Relaxed structures from a DFT study of an N vacancy near the interface of Si3N4 on Si(001)

They can include metastable forms and reference structures, such as a clean host or a free molecule. Learned potentials proposed many of the starting structures, and made any amorphous part.

A periodic cell (H18N71Si163, net moment 1 μB), relaxed in HSE06:
252
Lattice="11.5491 0 0 0 11.5491 0 0.5542 0.4135 28.1478" pbc="T T T"
N 6.866 3.551 0.021
N 11.444 5.05 0.016
Si 6.576 8.968 0.042
H 0.086 6.036 0.146
N 6.578 10.655 0.134
N 4.036 3.95 0.405
N 4.168 0.313 0.544
Si 9.728 0.477 0.794
Si 9.984 4.56 0.937
Si 9.736 8.496 0.959
Si 2.478 3.503 1.098
Si 2.565 0.025 1.21
Si 5.628 3.828 1.184
Si 2.826 7.755 1.332
Si 5.643 11.45 1.391
Si 5.218 7.859 1.551
Si 9.988 2.386 2.208
Si 2.135 5.689 2.329
Si 9.797 6.394 2.342
Si 5.885 5.825 2.496
Si 9.64 10.227 2.477
Si 5.991 1.949 2.562
Si 2.18 9.682 2.558
Si 2.271 1.852 2.678
Si 5.707 9.714 2.919
Si 8.04 2.183 3.71
Si 0.195 6.067 3.692
Si 7.888 6.057 3.745
Si 0.21 2.163 3.785
Si 0.111 9.904 3.757
Si 3.969 5.787 3.879
Si 7.823 9.869 3.938
Si 4.145 1.953 4.042
Si 3.838 9.756 4.218
Si 0.182 4.122 5.109
Si 7.931 4.094 5.109
Si 0.172 7.94 5.132
Si 0.168 0.237 5.191
Si 7.894 0.288 5.215
Si 7.854 7.897 5.22
Si 4.044 3.943 5.298
Si 3.947 7.714 5.311
Si 4 0.144 5.487
Si 9.825 4.067 6.516
Si 9.807 7.869 6.544
Si 9.806 0.189 6.595
Si 2.06 4.039 6.565
Si 6.019 4.039 6.556
Si 5.933 7.844 6.589
Si 2.019 7.854 6.613
Si 2.01 0.211 6.69
Si 6.011 0.196 6.677
Si 9.803 2.155 7.918
Si 9.805 5.957 7.936
Si 9.799 9.776 7.95
Si 2.031 2.159 7.989
Si 5.972 2.152 7.979
Si 2.046 5.939 7.963
Si 5.963 5.937 7.957
Si 2.061 9.774 7.978
Si 5.969 9.761 7.969
Si 7.9 2.145 9.323
Si 4.001 2.151 9.296
Si 7.88 5.945 9.318
Si 11.7 5.933 9.345
Si 4.003 5.955 9.287
Si 7.877 9.74 9.345
Si 4.015 9.772 9.306
Si 11.676 2.151 9.353
Si 11.706 9.748 9.357
Si 4.007 0.18 10.6
Si 7.878 0.18 10.62
Si 11.701 0.177 10.637
Si 3.989 4.064 10.681
Si 7.869 4.058 10.723
Si 4.005 7.842 10.703
Si 7.86 7.815 10.746
Si 11.703 4.056 10.751
Si 11.71 7.818 10.756
Si 5.931 0.21 11.941
Si 2.093 0.196 11.965
Si 9.787 11.668 11.989
Si 2.103 4.066 12.101
Si 5.899 4.069 12.051
Si 9.784 4.055 12.105
Si 2.107 7.821 12.125
Si 5.905 7.817 12.11
Si 9.779 7.776 12.124
Si 9.796 2.05 13.304
Si 5.865 2.114 13.333
Si 2.05 9.843 13.336
Si 5.951 9.854 13.298
Si 2.141 2.091 13.368
Si 9.772 9.751 13.375
Si 2.127 5.915 13.602
Si 5.865 5.894 13.566
Si 9.785 5.898 13.605
Si 7.831 2.013 14.559
Si 11.733 1.997 14.623
Si 4.014 9.994 14.591
Si 7.835 9.738 14.703
Si 11.69 9.742 14.728
Si 4.013 2.166 14.827
Si 7.79 5.822 14.93
Si 11.751 5.886 14.99
Si 4.006 5.907 15.12
Si 4.07 8.191 15.993
Si 7.811 11.72 15.964
Si 11.643 11.684 16.035
Si 7.835 3.727 16.117
Si 11.737 3.763 16.133
Si 7.741 7.849 16.142
Si 3.996 0.241 16.154
Si 11.817 7.926 16.252
Si 3.983 3.798 16.594
H 9.607 9.74 17.147
Si 9.68 0.653 17.276
Si 9.794 3.134 17.279
Si 9.72 8.244 17.3
Si 2.306 8.578 17.441
Si 1.986 11.711 17.43
Si 5.991 11.697 17.448
Si 5.871 8.498 17.455
Si 6.134 3.241 17.715
Si 1.822 3.278 17.799
N 6.074 10.098 18.192
N 2.102 10.157 18.283
N 1.63 1.577 18.498
N 6.181 1.578 18.521
N 2.704 7.305 18.571
N 5.588 7.266 18.641
H 6.318 6.566 18.716
H 6.866 10.054 18.845
N 9.823 3.996 18.853
N 6.665 4.351 19.005
N 1.389 4.477 19.041
H 11.564 6.917 19.043
Si 9.926 11.06 19.348
Si 4.143 6.82 19.443
N 11.124 9.796 19.392
Si 1.358 7.106 19.639
Si 9.824 8.628 19.598
Si 8.262 4.046 19.665
Si 11.345 4.189 19.75
N 4.013 5.087 19.715
Si 1.221 10.028 19.799
Si 0.752 1.259 20.032
N 8.752 9.989 20.07
N 10.652 0.744 20.22
Si 6.418 1.756 20.263
Si 5.463 4.468 20.345
H 10.037 1.532 20.384
Si 2.494 4.688 20.498
N 7.9 2.581 20.585
N 0.406 2.809 20.613
N 1.53 8.584 20.565
H 6.237 8.939 20.816
N 1.575 11.432 20.806
N 5.252 2.888 20.924
N 1.895 6.219 20.99
N 9.324 7.714 21
H 3.991 9.997 21.002
N 8.478 4.978 21.11
N 4.2 7.529 21.067
N 10.996 5.011 21.269
N 5.984 0.597 21.499
N 5.96 5.569 21.542
Si 2.596 7.711 21.559
Si 8.389 9.2 21.588
H 6.967 5.578 21.654
Si 9.658 6.116 21.704
N 6.664 9.294 21.669
N 4.025 10.396 21.936
Si 11.243 3.413 22.015
Si 8.383 3.51 21.986
Si 4.917 1.804 22.202
Si 2.673 11.455 22.196
N 3.201 1.556 22.255
Si 5.729 10.605 22.291
N 9.814 2.673 22.4
Si 5.125 6.807 22.354
H 11.603 8.707 22.426
Si 2.472 3.116 22.548
H 11.028 11.557 22.797
N 11.33 7.954 23.044
N 2.453 8.13 23.128
N 0.851 3.016 23.158
N 8.988 9.521 23.22
N 9.331 6.391 23.427
N 8.041 3.79 23.69
N 5.473 1.984 23.828
N 4.36 6.11 23.838
Si 9.844 8.073 23.826
N 2.112 10.877 23.797
N 10.902 11.52 23.807
N 8.241 0.925 23.869
Si 9.13 2.384 23.931
Si 1.143 7.447 23.921
N 3.243 3.628 24.011
N 1.454 5.807 23.978
N 6.09 10.8 24.008
Si 9.247 11.063 24.18
Si 2.67 9.298 24.33
H 0.739 5.245 24.431
Si 6.617 0.857 24.464
Si 2.966 5.261 24.539
Si 8.44 5.302 24.488
H 4.348 7.89 24.553
Si 12.015 2.762 24.782
N 4.264 8.868 24.815
Si 0.817 11.571 24.755
Si 4.47 2.837 24.948
N 7.123 6.298 24.926
Si 5.553 5.689 24.989
N 10.321 2.507 25.072
N 1.399 8.453 25.315
Si 5.569 9.795 25.321
N 1.335 1.525 25.491
N 10.108 8.415 25.546
N 5.241 4.168 25.686
N 11.981 4.131 25.802
N 8.818 10.839 25.857
N 9.149 4.856 26.022
N 11.915 10.751 26.134
N 6.612 1.043 26.194
N 3.93 1.815 26.249
Si 10.371 3.726 26.242
Si 11.666 9.073 26.245
N 2.868 5.295 26.32
N 6.992 8.846 26.304
Si 8.828 9.231 26.357
Si 6.813 7.072 26.472
N 4.792 10.662 26.535
N 5.24 6.512 26.568
Si 2.324 1.764 26.908
Si 8.022 0.4 27.039
Si 5.049 0.728 26.97
Si 4.46 5.049 26.994
H 4.032 10.154 26.962
Si 1.462 4.616 27.051
H 10.419 3.257 27.63
Si 8.614 5.078 27.681
N 7.843 6.589 27.712
Si 12.017 11.111 27.811
N 9.06 1.35 27.888
N 2.063 3.234 27.888
H 3.004 8.344 28.048
N 11.612 9.289 28.01
N 2.056 11.934 27.968
H 7.746 2.995 28.11
H 8.429 7.32 28.099
N 8.857 9.015 28.064

A periodic cell (H18N71Si163, charge -1), relaxed in HSE06:
252
Lattice="11.5491 0 0 0 11.5491 0 0.5542 0.4135 28.1478" pbc="T T T"
N 6.885 3.552 0.031
N 11.454 5.011 0.048
Si 6.608 8.963 0.027
N 6.603 10.648 0.146
H 0.092 6 0.156
N 4.053 3.928 0.457
N 4.185 0.276 0.564
Si 9.756 0.455 0.791
Si 9.767 8.485 0.942
Si 9.988 4.535 0.955
Si 2.489 3.467 1.118
Si 5.655 3.814 1.206
Si 2.576 11.544 1.212
Si 2.844 7.735 1.331
Si 5.663 11.428 1.404
Si 5.241 7.851 1.541
Si 9.998 2.363 2.214
Si 2.142 5.669 2.331
Si 9.806 6.383 2.344
Si 5.897 5.82 2.502
Si 9.661 10.207 2.475
Si 6.006 1.93 2.573
Si 2.188 9.658 2.561
Si 2.274 1.819 2.691
Si 5.721 9.692 2.927
Si 8.051 2.168 3.718
Si 0.2 6.057 3.695
Si 7.898 6.051 3.75
Si 0.214 2.15 3.795
Si 0.12 9.889 3.764
Si 3.974 5.778 3.88
Si 7.839 9.855 3.938
Si 4.151 1.942 4.046
Si 3.846 9.746 4.219
Si 0.181 4.114 5.113
Si 7.932 4.085 5.111
Si 0.169 7.929 5.138
Si 0.166 0.226 5.198
Si 7.896 0.274 5.218
Si 7.855 7.888 5.225
Si 4.041 3.935 5.3
Si 3.942 7.705 5.311
Si 3.998 0.135 5.49
Si 9.821 4.062 6.522
Si 9.803 0.183 6.603
Si 2.056 4.036 6.569
Si 6.015 4.034 6.557
Si 2.015 7.849 6.615
Si 5.926 7.838 6.586
Si 9.804 7.864 6.55
Si 2.007 0.207 6.694
Si 6.007 0.19 6.677
Si 9.79 2.152 7.924
Si 9.794 5.954 7.941
Si 5.96 2.147 7.979
Si 2.019 2.157 7.994
Si 2.033 5.937 7.967
Si 5.95 5.935 7.956
Si 2.047 9.77 7.98
Si 5.952 9.755 7.964
Si 9.786 9.772 7.955
Si 7.882 2.145 9.327
Si 3.988 2.153 9.301
Si 7.862 5.95 9.318
Si 11.686 5.937 9.35
Si 3.988 5.96 9.289
Si 7.854 9.738 9.338
Si 4 9.772 9.305
Si 11.662 2.152 9.358
Si 11.692 9.749 9.36
Si 3.983 0.179 10.601
Si 7.842 0.173 10.615
Si 11.678 0.178 10.641
Si 3.967 4.071 10.685
Si 7.841 4.065 10.722
Si 3.983 7.849 10.705
Si 7.834 7.823 10.744
Si 11.68 4.06 10.754
Si 11.689 7.824 10.761
Si 5.899 0.214 11.948
Si 2.07 0.199 11.968
Si 9.748 11.657 11.975
Si 2.078 4.078 12.104
Si 5.873 4.088 12.057
Si 9.753 4.064 12.1
Si 2.084 7.835 12.13
Si 5.881 7.833 12.111
Si 9.749 7.788 12.122
Si 9.732 2.044 13.269
Si 5.817 2.128 13.331
Si 5.919 9.861 13.314
Si 2.104 2.099 13.363
Si 9.747 9.756 13.387
Si 2.025 9.855 13.351
Si 2.094 5.933 13.604
Si 5.833 5.921 13.571
Si 9.745 5.914 13.596
Si 7.782 2.019 14.55
Si 11.664 1.985 14.566
Si 3.984 10.008 14.616
Si 7.808 9.747 14.714
Si 11.664 9.749 14.748
Si 3.969 2.202 14.832
Si 7.756 5.846 14.936
Si 11.704 5.909 14.977
Si 3.974 5.953 15.124
Si 11.65 3.76 16.037
Si 4.003 8.224 16.045
Si 7.774 11.734 15.967
Si 11.597 11.711 16.029
Si 7.775 3.737 16.102
Si 3.966 0.277 16.156
Si 7.72 7.868 16.166
Si 11.78 7.935 16.28
Si 3.934 3.863 16.587
H 9.588 9.775 17.12
Si 9.636 0.679 17.28
Si 9.731 3.149 17.255
Si 9.695 8.287 17.336
Si 1.948 11.775 17.412
Si 5.839 8.51 17.47
Si 2.24 8.596 17.523
Si 5.959 11.713 17.461
Si 6.082 3.254 17.719
Si 1.724 3.403 17.69
N 6.043 10.113 18.195
N 2.06 10.216 18.267
N 1.587 1.708 18.42
N 6.158 1.593 18.534
N 2.692 7.26 18.578
N 5.578 7.265 18.646
N 1.021 4.76 18.654
H 6.307 6.562 18.695
N 9.726 4.003 18.826
H 6.788 10.069 18.898
N 6.626 4.365 18.998
H 11.647 7.069 19.089
Si 1.392 6.353 19.275
N 11.11 9.905 19.406
Si 9.916 11.155 19.39
Si 4.142 6.815 19.469
Si 9.846 8.722 19.628
Si 8.211 4.073 19.668
Si 11.248 4.284 19.68
N 3.994 5.065 19.743
Si 1.221 10.126 19.828
Si 0.766 1.407 19.982
N 8.749 10.077 20.124
N 10.656 0.899 20.166
H 10.029 1.68 20.311
Si 6.402 1.765 20.286
Si 5.473 4.453 20.356
N 0.473 2.986 20.524
N 7.863 2.625 20.612
N 1.587 11.618 20.747
N 1.592 8.907 20.779
N 5.217 2.876 20.938
N 1.82 6.205 20.919
N 9.311 7.776 21.002
H 6.138 8.724 21.046
N 8.424 5.044 21.082
N 4.172 7.528 21.083
Si 2.922 4.919 21.234
N 10.944 5.087 21.223
H 3.908 9.613 21.344
Si 2.478 7.751 21.43
N 6.015 0.61 21.538
Si 8.37 9.232 21.604
N 5.917 5.478 21.675
H 6.822 5.911 21.666
Si 9.619 6.167 21.677
N 6.65 9.249 21.754
N 4.052 10.419 21.944
Si 11.28 3.502 21.964
Si 8.363 3.591 21.987
Si 2.665 11.444 22.139
Si 4.939 1.806 22.245
Si 4.482 6.198 22.253
H 11.691 8.583 22.296
Si 5.732 10.607 22.296
N 3.237 1.53 22.359
N 9.833 2.78 22.369
Si 2.495 3.062 22.688
H 11.058 11.534 22.793
N 11.368 7.948 23.032
N 0.835 3 23.147
N 2.512 7.99 23.096
N 9.011 9.553 23.225
N 9.315 6.43 23.41
N 8.055 3.822 23.701
N 2.088 10.818 23.736
Si 9.882 8.102 23.795
N 10.917 11.548 23.8
N 8.269 0.955 23.865
N 5.513 2.024 23.866
Si 9.158 2.418 23.892
Si 1.171 7.403 23.897
N 1.474 5.757 24.01
N 4.377 6.123 23.995
N 6.12 10.83 24.021
N 3.223 3.595 24.164
Si 2.703 9.242 24.228
Si 9.268 11.088 24.174
H 0.748 5.195 24.44
Si 6.65 0.877 24.474
Si 8.463 5.334 24.487
H 4.415 7.887 24.478
Si 2.97 5.246 24.649
N 4.309 8.865 24.745
Si 0.843 11.533 24.727
Si 12.017 2.73 24.78
Si 4.506 2.826 25.019
N 7.145 6.312 24.964
N 10.323 2.511 25.066
Si 5.598 5.674 25.068
N 1.441 8.418 25.285
Si 5.583 9.8 25.296
N 1.355 1.493 25.477
N 10.141 8.415 25.529
N 12.011 4.089 25.827
N 5.269 4.158 25.768
N 8.847 10.851 25.857
N 9.182 4.878 26.025
N 11.948 10.721 26.118
N 6.633 1.033 26.214
Si 10.385 3.725 26.237
Si 11.713 9.042 26.215
N 3.957 1.774 26.283
N 7.029 8.849 26.31
Si 8.867 9.237 26.341
N 2.879 5.313 26.414
Si 6.85 7.083 26.509
N 5.286 6.503 26.647
N 4.82 10.621 26.552
Si 2.34 1.729 26.902
H 4.029 10.124 26.931
Si 5.077 0.686 26.989
Si 8.047 11.944 27.045
Si 1.473 4.578 27.088
Si 4.48 5.055 27.06
H 10.397 3.25 27.624
Si 8.638 5.075 27.687
N 7.885 6.595 27.746
Si 12.041 11.077 27.792
N 9.08 1.34 27.906
N 2.083 3.192 27.905
N 11.648 9.261 27.996
N 2.073 11.901 27.967
H 7.758 2.994 28.107
H 8.498 7.317 28.103
H 3.018 8.326 28.05
N 8.893 9.022 28.053

A periodic cell (H18N71Si163, charge -1), relaxed in HSE06:
252
Lattice="11.5491 0 0 0 11.5491 0 0.5542 0.4135 28.1478" pbc="T T T"
N 6.86 3.566 0.027
N 11.441 5.043 0.034
Si 6.573 8.985 0.036
H 0.071 6.033 0.142
N 6.562 10.672 0.128
N 4.023 3.926 0.423
N 4.152 0.327 0.537
Si 9.715 0.481 0.783
Si 9.977 4.56 0.948
Si 9.732 8.508 0.953
Si 2.462 3.488 1.103
Si 2.552 0.026 1.199
Si 5.619 3.829 1.188
Si 2.823 7.751 1.333
Si 5.627 11.46 1.381
Si 5.216 7.868 1.549
Si 9.978 2.384 2.209
Si 2.13 5.683 2.331
Si 9.793 6.4 2.346
Si 5.876 5.83 2.494
Si 9.637 10.232 2.479
Si 5.984 1.95 2.562
Si 2.174 9.681 2.553
Si 2.257 1.842 2.684
Si 5.699 9.723 2.915
Si 8.034 2.179 3.712
Si 0.19 6.067 3.695
Si 7.882 6.056 3.744
Si 0.199 2.157 3.79
Si 0.107 9.901 3.759
Si 3.964 5.786 3.882
Si 7.817 9.868 3.936
Si 4.137 1.95 4.041
Si 3.832 9.757 4.217
Si 0.177 4.119 5.11
Si 7.926 4.091 5.11
Si 0.169 7.938 5.137
Si 0.163 0.232 5.197
Si 7.89 0.283 5.218
Si 7.848 7.895 5.22
Si 4.04 3.94 5.298
Si 3.943 7.714 5.311
Si 3.995 0.142 5.489
Si 9.82 4.062 6.519
Si 9.802 7.865 6.545
Si 9.802 0.183 6.601
Si 2.057 4.034 6.566
Si 6.016 4.033 6.559
Si 5.928 7.841 6.592
Si 2.018 7.851 6.616
Si 2.008 0.207 6.695
Si 6.007 0.19 6.68
Si 9.801 2.15 7.923
Si 9.803 5.952 7.939
Si 5.971 2.146 7.984
Si 2.03 2.155 7.994
Si 2.046 5.933 7.965
Si 5.961 5.932 7.96
Si 2.06 9.768 7.982
Si 5.966 9.756 7.974
Si 9.796 9.768 7.955
Si 4.001 2.144 9.303
Si 7.899 2.138 9.33
Si 4.003 5.947 9.293
Si 7.878 5.938 9.323
Si 11.701 5.925 9.346
Si 4.013 9.764 9.313
Si 11.676 2.143 9.357
Si 7.875 9.732 9.351
Si 11.706 9.739 9.361
Si 4.006 0.172 10.608
Si 7.879 0.171 10.627
Si 11.703 0.168 10.64
Si 3.992 4.057 10.69
Si 7.87 4.051 10.73
Si 4.006 7.833 10.71
Si 11.705 4.048 10.754
Si 7.86 7.807 10.754
Si 11.715 7.807 10.758
Si 5.932 0.198 11.949
Si 2.091 0.186 11.973
Si 9.791 11.657 11.993
Si 9.788 4.046 12.11
Si 2.105 4.057 12.108
Si 5.902 4.06 12.062
Si 2.108 7.809 12.134
Si 5.905 7.807 12.12
Si 9.785 7.763 12.126
Si 9.799 2.039 13.307
Si 5.865 2.101 13.342
Si 2.057 9.832 13.344
Si 5.955 9.843 13.31
Si 2.14 2.082 13.376
Si 9.786 9.736 13.377
Si 2.131 5.903 13.614
Si 5.866 5.885 13.579
Si 9.791 5.888 13.611
Si 7.835 1.994 14.562
Si 11.732 1.996 14.632
Si 4.016 9.982 14.606
Si 7.852 9.715 14.701
Si 11.7 9.731 14.74
Si 4.01 2.157 14.834
Si 7.799 5.807 14.936
Si 11.755 5.878 15.004
Si 4.008 5.888 15.138
Si 4.082 8.175 16.003
Si 7.837 11.691 15.96
Si 11.653 11.681 16.04
Si 7.826 3.708 16.115
Si 11.72 3.757 16.15
Si 7.766 7.833 16.15
Si 4.002 11.783 16.167
Si 11.839 7.919 16.27
Si 3.976 3.772 16.617
H 9.636 9.733 17.144
Si 9.696 0.648 17.286
Si 9.773 3.132 17.301
Si 9.742 8.238 17.315
Si 6.017 11.661 17.436
Si 5.889 8.463 17.463
Si 2.333 8.575 17.468
Si 1.986 11.715 17.451
Si 6.136 3.214 17.718
Si 1.802 3.279 17.818
N 6.074 10.066 18.189
N 2.111 10.161 18.295
N 6.246 1.531 18.488
N 1.603 1.578 18.515
N 5.611 7.214 18.623
N 2.735 7.309 18.595
H 6.315 6.481 18.664
N 9.776 3.988 18.866
H 6.821 10.026 18.892
N 6.618 4.328 18.988
N 1.359 4.482 19.044
H 11.602 6.979 19.092
Si 4.176 6.762 19.449
N 11.149 9.797 19.433
Si 9.945 11.064 19.369
N 3.995 5.037 19.641
Si 9.835 8.641 19.613
Si 8.203 4.077 19.695
Si 1.401 7.136 19.686
Si 11.308 4.21 19.754
Si 1.251 10.031 19.83
Si 0.727 1.279 20.062
N 8.756 10.006 20.054
Si 6.379 1.719 20.245
N 10.631 0.747 20.269
Si 5.392 4.349 20.38
H 10.013 1.531 20.451
Si 2.495 4.685 20.489
N 11.904 2.83 20.624
N 1.637 8.608 20.598
N 5.06 2.716 20.739
N 7.772 2.653 20.654
N 1.567 11.449 20.821
H 4 10.123 20.949
N 1.94 6.225 21.011
N 9.32 7.753 21.012
H 6.149 8.778 20.978
N 8.423 5.065 21.077
N 4.318 7.408 21.101
N 10.973 5.062 21.254
N 5.981 0.578 21.513
Si 2.716 7.697 21.581
Si 8.373 9.225 21.576
Si 9.602 6.139 21.691
N 6.663 9.334 21.657
N 5.83 5.072 21.778
N 4.006 10.395 21.93
Si 11.174 3.465 22.014
Si 8.188 3.67 22.031
Si 4.866 1.782 22.16
Si 2.652 11.453 22.221
N 3.15 1.552 22.309
Si 5.208 6.481 22.339
Si 5.718 10.605 22.295
N 9.699 2.824 22.383
H 11.613 8.716 22.403
Si 2.433 3.126 22.557
H 11.018 11.572 22.791
H 6.199 7.403 22.887
N 11.333 7.989 23.047
N 0.797 3.041 23.148
N 2.469 8.126 23.138
N 8.983 9.558 23.21
N 9.31 6.426 23.432
N 5.448 2.003 23.792
N 7.974 3.846 23.768
Si 9.836 8.102 23.809
N 2.099 10.863 23.814
N 10.89 11.55 23.801
N 8.224 0.961 23.866
Si 9.08 2.451 23.909
N 4.348 6.139 23.908
Si 1.142 7.455 23.906
N 3.2 3.639 24.026
N 1.445 5.818 23.991
N 6.074 10.815 24.016
Si 9.229 11.1 24.168
Si 2.673 9.286 24.343
Si 6.595 0.883 24.441
H 0.724 5.254 24.429
Si 8.423 5.353 24.515
H 4.371 7.899 24.485
Si 2.96 5.276 24.555
Si 11.979 2.772 24.771
N 4.273 8.862 24.814
Si 0.801 11.575 24.75
Si 4.451 2.852 24.926
Si 5.546 5.696 25.032
N 7.112 6.32 25.001
N 10.281 2.54 25.056
N 1.394 8.451 25.319
Si 5.557 9.805 25.322
N 1.302 1.534 25.486
N 10.096 8.433 25.541
N 5.226 4.162 25.707
N 11.968 4.129 25.811
N 8.799 10.857 25.848
N 9.159 4.91 26.047
N 11.894 10.755 26.129
N 6.589 1.06 26.182
N 3.908 1.816 26.23
Si 10.352 3.747 26.237
Si 11.656 9.075 26.235
N 2.854 5.296 26.342
N 6.983 8.858 26.329
Si 8.819 9.249 26.35
Si 6.796 7.08 26.528
N 4.777 10.666 26.541
N 5.231 6.502 26.635
Si 2.306 1.767 26.892
Si 8.002 0.417 27.023
Si 5.03 0.739 26.955
Si 4.442 5.036 27.014
H 4.018 10.157 26.968
Si 1.449 4.611 27.056
H 10.386 3.27 27.625
Si 8.61 5.099 27.699
N 7.833 6.607 27.773
Si 12.004 11.112 27.802
N 9.041 1.354 27.89
N 2.047 3.226 27.895
N 11.61 9.292 28.008
N 2.041 11.935 27.96
H 7.734 3.009 28.099
H 8.438 7.336 28.132
H 2.997 8.338 28.051
N 8.857 9.041 28.064
